Relaxed structures from a DFT study of In on Al's site near the interface of amorphous Al2O3 on amorphous InGaZnO4

They can include metastable forms and reference structures, such as a clean host or a free molecule. Learned potentials proposed many of the starting structures, and made any amorphous part.

A periodic cell (Al51Ga20In21O158Zn20, charge -1, net moment 1 μB), relaxed in HSE06:
270
Lattice="11 0 0 0 11 0 0 0 25.6374" pbc="T T T"
O 7.589 9.448 0.192
Ga 8.303 3.741 0.302
O 0.257 9.89 0.252
In 2.583 3.937 0.488
O 5.702 7.176 0.623
Zn 6.927 0.205 0.673
Zn 3.524 0.526 0.656
Ga 5.69 5.29 1.058
O 8.986 5.319 1.06
In 10.957 6.115 1.143
In 3.575 7.503 1.078
O 1.385 7.695 1.115
In 9.406 9.054 1.051
O 5.827 3.195 1.15
O 3.839 5.383 1.264
O 3.043 2.189 1.622
O 9.078 2.673 1.601
Zn 10.992 2.866 1.624
O 3.332 9.791 1.571
O 0.377 0.938 1.723
Zn 1.458 9.628 1.847
O 0.93 4.458 2.166
O 5.799 0.274 2.31
O 9.661 7.515 2.507
O 8.79 10.559 2.457
Ga 5.803 2.094 2.56
O 6.381 5.542 2.833
Zn 8.44 5.789 2.928
Ga 10.355 0.272 3.087
O 4.287 7.686 3.07
Ga 2.837 2.012 3.429
Zn 8.855 2.845 3.52
O 0.397 9.708 3.494
In 4.263 9.868 3.464
O 1.073 6.704 3.69
O 7.161 2.044 3.799
O 4.594 2.656 3.868
Ga 10.746 7.951 3.95
Zn 5.001 4.667 3.976
Ga 1.35 4.861 3.962
O 2.889 0.333 4.109
In 7.375 10.903 4.131
O 9.32 4.543 4.243
O 1.624 2.996 4.346
Zn 2.887 7.103 4.288
In 6.015 7.318 4.283
O 6.026 9.375 4.389
O 10.105 1.449 4.473
O 3.213 5.166 4.558
O 7.902 6.887 4.981
Zn 1.599 10.17 5.046
O 2.97 8.826 5.127
Ga 5.695 2.406 5.502
O 6.177 4.203 5.515
O 8.751 10.073 5.487
Zn 0.134 2.96 5.675
O 10.627 8.108 5.74
O 6.55 0.869 5.925
O 0.862 4.921 5.883
In 8.268 4.995 5.949
O 5.046 6.839 6.115
In 2.79 4.064 6.393
In 9.767 0.545 6.488
In 8.639 8.227 6.543
O 4.132 2.344 6.583
Zn 0.28 6.549 6.739
O 0.823 10.748 6.74
In 3.874 8.308 6.94
O 9.729 2.623 7.03
Zn 2.74 0.949 7.112
O 1.496 2.556 7.195
O 4.154 10.405 7.309
Zn 5.649 5.406 7.368
O 9.387 6.32 7.367
O 1.725 7.709 7.631
In 6.368 10.835 7.674
O 7.432 4.445 7.779
O 7.055 8.83 7.79
Ga 0.817 9.326 7.946
O 4.004 4.516 8.02
O 8.435 0.441 8.152
In 8.09 2.575 8.509
Ga 4.416 2.731 8.557
O 6.081 1.903 8.653
O 10.144 9.099 8.717
In 0.236 3.061 8.806
Zn 8.543 5.545 9.01
O 4.209 8.337 9.035
O 3.336 1.193 9.109
Ga 3.888 10.232 9.205
O 5.949 6.13 9.267
O 1.982 9.797 9.367
O 10.944 1.159 9.609
O 9.431 3.827 9.643
Zn 2.261 7.612 9.588
In 6.319 8.161 9.634
O 5.696 10.399 9.813
O 1.647 3.963 10.016
In 9.362 10.935 9.997
Zn 1.665 0.557 10.116
Ga 9.992 7.948 10.215
Ga 4.713 5.315 10.333
O 8.339 7.079 10.254
O 4.516 3.458 10.379
O 0.503 6.98 10.455
Zn 6.139 1.265 10.556
O 8.087 1.528 10.598
O 3.236 6.436 10.76
Ga 2.852 3.082 11.167
O 9.733 9.408 11.383
In 1.187 5.373 11.635
O 2.172 1.478 11.691
In 9.207 2.883 11.707
O 3.415 9.361 11.826
O 5.452 5.938 12.017
Zn 7.552 6.287 11.975
Ga 4.247 7.524 11.972
O 5.919 8.486 11.984
O 5.263 1.224 12.249
O 10.944 3.737 12.279
O 8.116 4.528 12.416
Zn 5.036 10.33 12.383
O 2.815 4.286 12.532
O 10.118 1.132 12.813
Ga 0.941 1.336 13.027
Ga 9.794 8.974 13.188
O 8.325 7.749 13.276
Ga 2.299 9.118 13.29
Zn 4.353 4.915 13.406
O 3.265 7.364 13.5
O 0.554 8.319 13.461
Ga 5.934 2.05 13.701
O 0.578 5.665 13.696
O 7.777 2.201 13.832
Ga 6.705 8.441 13.78
O 1.586 10.801 13.823
O 5.863 3.857 14.027
Al 0.055 4.038 14.06
Al 7.756 4.061 14.072
O 6.281 10.195 14.078
O 1.001 2.57 14.344
Al 0.652 7.042 14.704
O 9.491 9.956 14.697
In 9.308 1.08 14.802
O 9.45 3.859 14.861
O 7.472 5.578 15.057
O 3.155 9.271 15.066
O 5.725 7.597 15.208
O 4.113 5.709 15.335
Al 3.663 7.533 15.305
O 5.306 1.445 15.378
Al 1.994 10.509 15.531
O 10.237 7.297 15.706
Al 6.2 10.936 15.67
Al 5.813 5.666 15.795
O 1.999 6.816 15.773
O 3.072 3.427 15.855
Al 8.671 6.509 16.023
Al 1.405 2.558 16.084
O 0.678 4.297 16.138
Al 2.46 5.079 16.093
O 7.821 0.348 16.241
Al 9.828 9.039 16.227
O 2.251 1.032 16.289
O 0.575 9.696 16.27
Al 4.594 2.765 16.402
O 8.15 8.215 16.358
O 10.538 1.901 16.475
Al 9.822 3.611 16.672
O 5.737 4.089 16.748
O 5.557 9.751 16.785
Al 6.478 8.181 16.91
O 8.068 2.855 17.203
O 8.922 5.187 17.216
O 3.986 7.692 17.289
O 6.573 6.35 17.371
Al 7.264 4.362 17.593
O 2.828 10.261 17.705
Al 7.867 1.217 17.767
O 4.312 1.965 17.938
O 2.528 5.246 17.868
Al 4.232 9.328 17.854
Al 1.108 9.691 17.938
Al 2.674 1.1 18.125
O 1.549 2.592 18.063
O 10.017 9.326 18.21
Al 2.745 6.915 18.317
O 10.306 3.519 18.494
O 1.466 8.096 18.502
O 6.481 0.539 18.647
Al 10.891 1.821 18.614
Al 1.165 4.312 18.628
O 6.665 8.459 18.703
O 0.852 0.209 18.794
O 9.284 0.947 18.777
O 0.114 5.7 18.936
Al 7.067 6.731 19.132
Al 9.435 5.021 19.244
O 7.39 4.687 19.324
In 10.598 7.615 19.326
O 8.764 6.749 19.429
Al 5.121 1.505 19.476
O 4.535 9.343 19.647
Al 9.451 10.412 19.561
Al 6.37 9.941 19.785
O 3.331 0.905 19.887
O 3.41 6.758 19.955
O 1.891 4.214 20.338
O 0.449 1.893 20.422
O 5.869 6.345 20.368
O 5.979 2.765 20.477
O 8.003 10.151 20.462
Al 0.984 0.171 20.669
Al 4.818 7.759 20.747
Al 6.132 4.583 20.793
O 5.56 0.325 20.871
O 2.086 9.743 20.871
Al 3.757 10.486 20.934
O 9.768 4.673 20.969
Al 2.958 5.447 21.049
O 10.468 10.269 20.965
O 0.112 7.457 21.258
O 6.212 8.758 21.422
Al 1.306 2.966 21.458
O 4.369 4.523 21.631
Al 6.592 1.628 21.822
Al 0.09 5.71 21.885
Al 1.716 8.151 21.859
O 3.623 8.213 22.039
Al 7.6 9.588 22.099
O 8.253 2.305 22.248
O 1.875 6.219 22.196
O 7.176 4.823 22.298
Al 8.854 4.163 22.401
O 0.959 0.459 22.477
O 2.683 2.41 22.49
O 0.461 3.938 22.638
O 3.854 10.912 22.746
Al 10.61 10.205 22.819
Al 4.133 3.323 22.912
O 9.077 9.041 22.933
O 6.981 0.061 22.977
O 5.599 2.352 23.126
O 9.781 5.862 23.135
Al 2.431 0.807 23.28
O 0.816 8.907 23.31
O 5.038 6.406 23.599
Al 6.589 5.733 23.708
Al 9.294 7.427 23.737
Al 4.159 7.868 23.658
Al 5.342 10.806 23.72
Al 8.699 1.69 23.868
O 9.985 0.485 24.146
O 9.306 3.494 24.189
O 7.588 7.152 24.155
O 5.37 9.1 24.226
Al 0.089 3.891 24.327
O 4.055 3.443 24.672
O 2.834 8.018 24.769
O 2.115 0.493 24.937
Al 5.703 2.598 25.019
Al 1.046 8.397 25.03
O 6.71 4.596 25.099
O 5.181 0.773 25.208
O 7.493 1.915 25.167
O 0.995 5.092 25.209
O 10.279 7.652 25.195
Al 6.569 8.2 25.175
O 0.548 2.526 25.324
Al 0.416 0.708 25.495

A periodic cell (Al103Ga40In41O316Zn40), relaxed in HSE06:
540
Lattice="11 11 0 -11 11 0 0 0 25.6374" pbc="T T T"
O -3.421 9.448 0.224
O 7.584 9.457 0.204
O 0.267 9.898 0.237
Ga -2.686 3.74 0.3
Ga -2.702 14.742 0.309
O 0.249 20.894 0.262
In 2.587 3.95 0.494
In 2.589 14.935 0.481
O -5.3 7.178 0.647
O 5.709 7.196 0.64
Zn -4.1 11.206 0.655
Zn 6.917 11.216 0.654
Zn -7.494 11.535 0.65
Zn 3.555 11.535 0.668
O -2.012 5.317 1.073
In -0.042 6.119 1.139
In -7.425 7.5 1.076
In 3.584 7.516 1.064
O 1.392 7.695 1.112
In -1.59 9.063 1.053
Ga -5.307 16.31 1.063
O -2.015 16.317 1.076
Ga 5.69 16.292 1.066
In -0.044 17.123 1.145
O 1.387 18.703 1.125
In -1.6 20.056 1.052
O -5.171 14.208 1.167
O 5.843 14.207 1.167
O 3.842 5.396 1.278
O 3.838 16.38 1.285
O -1.916 2.674 1.613
Zn -0.004 2.871 1.614
O -7.668 9.803 1.581
O 3.343 9.797 1.58
O -7.959 13.196 1.627
O 3.062 13.2 1.634
O -1.922 13.675 1.615
Zn -0.011 13.877 1.623
O 0.383 0.943 1.728
O 0.389 11.948 1.731
Zn -9.542 9.635 1.844
Zn 1.466 9.629 1.826
O 0.926 4.463 2.177
O 0.916 15.466 2.188
O -5.184 11.272 2.329
O 5.806 11.278 2.315
O -1.339 7.519 2.518
O -2.189 10.548 2.489
O 8.8 10.549 2.486
O -1.341 18.519 2.519
Ga -5.182 13.094 2.563
Ga 5.813 13.097 2.566
O -4.618 5.556 2.855
Zn -2.556 5.787 2.926
O -4.616 16.557 2.85
Zn -2.555 16.785 2.932
O -6.708 7.694 3.075
O 4.297 7.692 3.071
Ga -0.626 11.277 3.092
Ga 10.365 11.278 3.088
Ga -8.152 13.009 3.43
Ga 2.848 13.014 3.433
Zn -2.145 2.848 3.521
O 0.416 9.708 3.489
In -6.726 9.872 3.46
In 4.275 9.871 3.462
Zn -2.143 13.846 3.526
O 0.405 20.713 3.503
O 1.077 6.704 3.705
O 1.072 17.709 3.713
O -3.833 13.041 3.816
O 7.166 13.039 3.814
Ga -0.246 7.958 3.946
O -6.395 13.653 3.871
O 4.605 13.656 3.879
Ga 1.359 4.861 3.962
Zn -5.995 15.662 3.975
Zn 4.999 15.666 3.978
Ga 1.354 15.865 3.968
Ga -0.252 18.961 3.954
In -3.614 10.896 4.135
In 7.383 10.902 4.137
O -8.097 11.336 4.125
O 2.906 11.338 4.119
O -1.699 4.543 4.259
Zn 2.893 7.105 4.273
In -4.983 7.322 4.288
In 6.016 7.321 4.281
O -1.695 15.541 4.265
Zn 2.889 18.106 4.28
O 1.644 2.995 4.357
O -4.971 9.377 4.404
O 6.032 9.378 4.401
O 1.646 13.998 4.369
O -0.888 1.443 4.488
O -0.88 12.446 4.487
O 3.22 5.167 4.559
O 3.215 16.17 4.566
O -3.106 6.901 5.013
Zn -9.391 10.17 5.043
Zn 1.616 10.168 5.032
O -3.108 17.895 5.003
O -8.028 8.823 5.133
O 2.98 8.823 5.126
O -2.245 10.072 5.511
O 8.742 10.069 5.514
Ga -5.29 13.397 5.499
Ga 5.698 13.399 5.51
O -4.82 15.198 5.521
O 6.169 15.2 5.528
Zn 0.136 2.944 5.671
O -0.368 8.105 5.737
Zn 0.132 13.957 5.679
O -0.385 19.106 5.745
O 0.862 4.903 5.883
O -4.428 11.866 5.937
O 6.568 11.872 5.942
O 0.859 15.911 5.889
In -2.752 5.006 5.953
In -2.754 16.002 5.957
O -5.953 6.834 6.118
O 5.057 6.838 6.118
In 2.793 4.032 6.371
In 2.79 15.037 6.378
In -1.226 11.541 6.498
In 9.77 11.533 6.5
In -2.337 8.23 6.574
O -6.854 13.325 6.579
O 4.133 13.321 6.588
In -2.36 19.223 6.565
Zn 0.287 6.538 6.718
O -10.187 10.728 6.733
O 0.832 10.741 6.723
Zn 0.275 17.542 6.727
In -7.129 8.298 6.937
In 3.88 8.301 6.935
O -1.26 2.597 7.04
O -1.27 13.605 7.037
Zn -8.24 11.939 7.112
Zn 2.735 11.939 7.12
O 1.501 2.527 7.184
O 1.492 13.543 7.198
O -6.842 10.393 7.299
O 4.156 10.395 7.301
Zn -5.365 5.391 7.374
O -1.602 6.305 7.366
Zn -5.363 16.404 7.384
O -1.615 17.312 7.371
O 1.738 7.7 7.608
O 1.721 18.698 7.624
In -4.622 10.821 7.673
In 6.375 10.823 7.678
O -3.562 4.428 7.779
O -3.938 8.816 7.801
O 7.056 8.816 7.808
O -3.569 15.444 7.789
Ga 0.826 9.313 7.919
Ga 0.814 20.313 7.941
O 3.994 4.501 7.994
O 3.991 15.495 8.008
O -2.558 11.43 8.159
O 8.441 11.422 8.164
In -2.907 13.571 8.514
In 8.092 13.556 8.515
O -0.866 9.062 8.632
Ga -6.575 13.728 8.552
Ga 4.412 13.716 8.563
O -4.91 12.898 8.651
O 6.082 12.895 8.66
O -0.858 20.08 8.707
In 0.243 3.024 8.803
In 0.246 14.037 8.821
Zn -2.441 5.511 9.007
O -6.793 8.326 9.024
O 4.205 8.332 9.03
Zn -2.449 16.533 9.021
O -7.648 12.177 9.107
O 3.336 12.167 9.115
Ga -7.104 10.22 9.195
Ga 3.89 10.224 9.195
O -5.076 6.109 9.264
O 5.928 6.124 9.277
O -9.012 9.78 9.351
O 1.976 9.774 9.353
O -0.025 12.106 9.548
O -0.035 1.107 9.56
O -1.559 3.797 9.636
Zn 2.256 7.599 9.575
In -4.694 8.136 9.633
O -1.559 14.81 9.638
Zn 2.253 18.598 9.585
In 6.303 8.151 9.652
O -5.289 10.386 9.783
O 5.706 10.386 9.79
O 1.66 3.927 9.994
In 9.374 10.929 10.011
In -1.629 10.95 9.998
O 1.645 14.932 10.034
Ga -1.017 7.916 10.13
Zn -9.32 11.531 10.117
Zn 1.675 11.52 10.148
O -2.672 7.061 10.215
O -2.669 18.075 10.247
Ga -1.012 18.934 10.213
Ga 4.699 16.296 10.348
Ga 4.709 5.314 10.371
O 0.481 6.934 10.385
O 4.502 14.441 10.376
O -6.48 14.457 10.365
O 0.494 17.958 10.441
Zn -4.856 12.245 10.549
Zn 6.138 12.245 10.561
O -2.906 12.526 10.593
O 8.089 12.508 10.593
O 3.224 6.444 10.765
O 3.226 17.428 10.756
Ga 2.865 3.055 11.165
Ga 2.848 14.056 11.193
O -1.263 9.38 11.294
O -1.27 20.396 11.373
In 1.177 5.333 11.592
In 1.182 16.361 11.649
In -1.808 2.849 11.737
O 2.171 12.445 11.718
O -8.822 12.454 11.683
In -1.805 13.876 11.74
O -7.598 9.35 11.819
O -5.091 8.48 11.942
O 3.393 9.386 11.857
O -5.551 5.929 12.014
O 5.44 5.949 12.034
Zn -3.456 6.269 11.958
Ga -6.76 7.515 11.967
Ga 4.225 7.535 11.989
O 5.901 8.494 11.972
Zn -3.453 17.3 11.995
O -5.74 12.213 12.23
O 5.261 12.224 12.247
O -0.043 3.673 12.26
O -0.075 14.752 12.291
O -2.88 4.521 12.4
Zn -5.998 10.326 12.403
Zn 5.009 10.338 12.427
O -2.898 15.536 12.403
O 2.829 4.279 12.505
O 2.827 15.284 12.53
O -0.887 1.082 12.795
O -0.866 12.118 12.783
Ga 0.936 1.307 13.015
Ga -1.205 8.937 13.089
Ga 0.953 12.298 13.075
O -2.691 7.746 13.206
Ga -1.21 19.98 13.192
Ga -8.707 9.098 13.295
Ga 2.29 9.142 13.339
O -2.694 18.773 13.258
Zn 4.346 4.906 13.427
O 0.551 8.3 13.408
Zn 4.354 15.912 13.431
O 3.254 7.376 13.515
O 3.274 18.357 13.501
O 0.541 19.304 13.462
O 0.573 5.628 13.619
Ga -4.302 8.432 13.75
Ga -5.06 13.041 13.683
Ga 5.935 13.047 13.706
O 0.587 16.66 13.706
Ga 6.689 8.446 13.794
O -9.414 10.779 13.819
O -3.212 13.198 13.783
O 7.785 13.191 13.793
O 1.535 10.776 13.931
Al 0.069 4.007 14.05
O -5.136 14.841 14.013
O 5.874 14.853 14.025
Al -3.241 4.059 14.062
O -4.736 10.181 14.055
O 6.249 10.197 14.094
Al 0.051 15.037 14.081
Al -3.254 15.071 14.065
O 1.004 2.532 14.333
O 1.012 13.574 14.343
Al 0.664 6.995 14.625
O -1.519 9.947 14.568
O 9.491 9.953 14.706
Al 0.637 18.035 14.72
O -1.548 3.827 14.838
In -1.692 12.079 14.782
In 9.304 12.074 14.803
O -1.568 14.848 14.859
O -3.519 5.575 15.046
O -3.542 16.595 15.04
O 3.099 9.243 15.119
O -7.835 9.264 15.062
O -5.238 7.601 15.209
O 5.709 7.611 15.218
O 4.117 5.702 15.34
Al -7.336 7.529 15.314
Al 3.642 7.518 15.325
O 4.129 16.713 15.344
O -5.68 12.438 15.361
O 5.307 12.464 15.386
Al -9.003 10.495 15.533
O -0.786 7.256 15.572
O 1.973 6.781 15.739
Al 1.944 10.455 15.674
Al -4.797 10.925 15.653
Al 6.177 10.944 15.692
O -0.781 18.281 15.721
O 3.082 3.413 15.836
Al -5.169 5.688 15.809
Al -5.184 16.678 15.816
O 2 17.813 15.771
O 3.068 14.428 15.862
Al -2.334 6.501 16.03
Al -1.168 8.986 16.02
Al -2.356 17.502 16.05
Al 1.417 2.544 16.074
O 0.68 4.285 16.073
Al 2.459 5.061 16.086
Al 1.396 13.547 16.093
O 0.665 15.288 16.135
Al 2.451 16.076 16.099
O -3.165 11.309 16.214
O 7.809 11.358 16.237
Al -1.174 20.03 16.238
O -8.741 12.019 16.286
O 2.235 12.023 16.322
O 0.583 20.673 16.272
O -2.793 8.244 16.362
O 8.138 8.225 16.359
O 0.446 9.689 16.382
O -0.478 12.886 16.437
Al -6.396 13.754 16.394
Al 4.591 13.778 16.425
O -0.457 1.896 16.475
Al -1.164 3.606 16.654
Al -1.196 14.578 16.678
O -5.251 15.084 16.742
O -5.426 9.747 16.783
O 5.515 9.759 16.802
O 5.744 15.114 16.779
Al -4.471 8.207 16.924
Al 6.468 8.2 16.923
O -2.04 5.182 17.195
O -2.939 13.794 17.227
O 8.082 13.867 17.212
O -2.109 16.148 17.211
O -6.998 7.686 17.286
O 3.943 7.675 17.296
O -4.337 6.381 17.363
O -4.432 17.369 17.37
Al -3.711 4.381 17.6
Al -3.738 15.3 17.615
O -8.163 10.249 17.704
O 2.712 10.178 17.692
Al 4.171 9.32 17.847
Al -3.101 12.142 17.771
Al 7.872 12.226 17.767
O 2.519 5.225 17.856
Al -6.753 9.324 17.853
O -6.676 12.953 17.929
O 4.287 12.95 17.938
O 2.522 16.244 17.872
Al 1.119 20.678 17.942
O 1.56 2.596 18.049
Al 0.963 9.598 18.092
Al -8.32 12.094 18.122
O 1.52 13.585 18.077
Al 2.626 12.067 18.151
O -0.976 20.318 18.21
Al 2.714 6.889 18.334
Al 2.767 17.909 18.323
O -0.65 3.551 18.481
O -0.734 14.48 18.508
O 1.477 19.081 18.513
Al -0.096 1.826 18.602
Al 1.156 4.324 18.638
O 1.366 7.967 18.563
O -0.808 9.107 18.599
O 6.482 11.555 18.638
Al 1.168 15.3 18.64
O -4.262 8.491 18.71
O 6.662 8.466 18.711
O -4.511 11.526 18.657
Al -0.125 12.793 18.671
O -10.139 11.207 18.785
O 0.864 11.216 18.849
O -1.681 11.808 18.758
O 9.296 11.953 18.769
O 0.133 5.772 18.917
O 0.097 16.67 18.927
Al -3.936 17.733 19.128
Al -1.532 5.069 19.205
Al -3.79 6.784 19.152
O -3.524 4.756 19.322
O -2.055 6.846 19.343
Al -0.305 7.458 19.293
O -3.623 15.676 19.333
Al -1.577 15.998 19.253
In -0.4 18.594 19.315
O -2.237 17.735 19.409
Al -5.875 12.504 19.476
Al 5.117 12.519 19.47
O -6.437 9.338 19.644
O 4.521 9.36 19.635
Al 9.455 10.413 19.553
Al -1.524 10.311 19.674
Al -4.614 9.956 19.802
Al 6.363 9.96 19.774
O -7.662 11.9 19.883
O 3.336 11.901 19.889
O 3.46 17.748 19.948
O 3.422 6.75 19.953
O 1.87 4.236 20.345
O 1.909 15.225 20.344
O 0.456 1.897 20.41
O -5.047 6.384 20.351
O 5.876 6.356 20.378
O 8.003 10.157 20.449
O 6.005 13.802 20.448
O -3.01 10.175 20.523
O 0.447 12.92 20.466
O -5.042 13.774 20.491
Al -6.149 7.76 20.747
Al 4.816 7.771 20.736
Al -10.011 11.174 20.662
Al 0.965 11.203 20.735
Al -4.882 15.593 20.802
Al 6.172 15.621 20.784
O -1.229 4.71 20.932
O -8.909 9.745 20.87
O 2.06 9.767 20.865
Al -7.235 10.482 20.935
Al 3.746 10.487 20.94
O -5.442 11.333 20.884
O 5.571 11.355 20.869
O 0.105 7.487 21.018
O -1.238 15.677 20.984
Al 2.976 16.46 21.05
O -0.529 21.272 20.958
Al 2.937 5.47 21.062
O -0.568 10.388 21.106
O 0.11 18.458 21.252
O 6.197 8.786 21.423
Al 1.284 2.981 21.459
O -4.79 8.767 21.458
Al 1.327 13.991 21.479
O 4.402 15.559 21.63
O 4.346 4.549 21.655
Al 0.052 5.781 21.799
Al 1.66 8.171 21.779
Al -4.419 12.639 21.835
Al 6.609 12.659 21.803
Al 0.091 16.718 21.891
Al 1.718 19.156 21.854
O -7.367 8.216 22.032
O 3.604 8.234 22.013
Al -3.411 9.607 22.145
Al 7.602 9.605 22.087
O 1.812 6.27 22.159
O 8.276 13.33 22.237
O 1.884 17.234 22.188
O -3.797 4.842 22.3
O -2.76 13.324 22.266
O -3.837 15.836 22.312
Al -2.109 4.186 22.385
Al -2.159 15.176 22.411
O -10.047 11.462 22.471
O 0.998 11.473 22.548
O -8.338 13.429 22.502
O 2.713 13.441 22.501
O 0.412 3.948 22.622
O 3.87 10.929 22.749
O 0.479 14.964 22.654
O -7.153 10.921 22.752
Al -0.391 21.208 22.809
Al -0.394 10.239 22.885
Al -6.882 14.332 22.919
Al 4.162 14.357 22.91
O -1.926 20.049 22.931
O -1.943 9.068 22.995
O -4.029 11.085 23.013
O 7.006 11.088 22.974
O -1.21 5.931 23.082
O -5.414 13.365 23.14
O 5.623 13.378 23.12
O -1.216 16.87 23.147
O 0.765 8.857 23.28
Al -8.579 11.815 23.275
Al 2.473 11.844 23.311
O 0.812 19.908 23.311
O -5.949 6.42 23.62
O 5.031 6.449 23.62
Al 4.148 7.914 23.635
Al -4.399 5.738 23.712
Al -6.838 7.878 23.655
Al -5.672 10.816 23.731
Al 5.364 10.832 23.707
Al -4.426 16.753 23.714
Al -1.709 18.438 23.738
Al -1.711 7.453 23.757
Al -2.31 12.704 23.88
Al 8.703 12.704 23.856
O 9.986 11.496 24.148
O -1.691 3.528 24.195
O -3.407 7.149 24.192
O -5.635 9.111 24.248
O 5.372 9.128 24.226
O -1.014 11.515 24.19
O -1.691 14.505 24.207
O -3.413 18.163 24.163
Al 0.099 3.897 24.318
Al 0.091 14.912 24.335
O -6.951 14.457 24.683
O 4.075 14.462 24.676
O 2.834 8.054 24.766
O 2.835 19.022 24.773
O -8.896 11.494 24.934
Al 1.045 8.39 25.011
O 2.144 11.52 24.967
Al -5.304 13.617 25.026
Al 5.725 13.629 25.017
Al 1.045 19.402 25.029
O -4.293 4.594 25.104
O -4.3 15.615 25.111
O 1 5.096 25.212
O -0.727 7.652 25.223
Al -4.437 8.2 25.191
Al 6.562 8.213 25.171
O -5.827 11.786 25.224
O 5.2 11.797 25.204
O -3.514 12.937 25.183
O 7.51 12.935 25.171
O 1.001 16.108 25.225
O -0.726 18.657 25.205
O 0.547 2.533 25.325
O 0.573 13.552 25.338
Al 0.407 0.712 25.488
Al 0.436 11.729 25.5
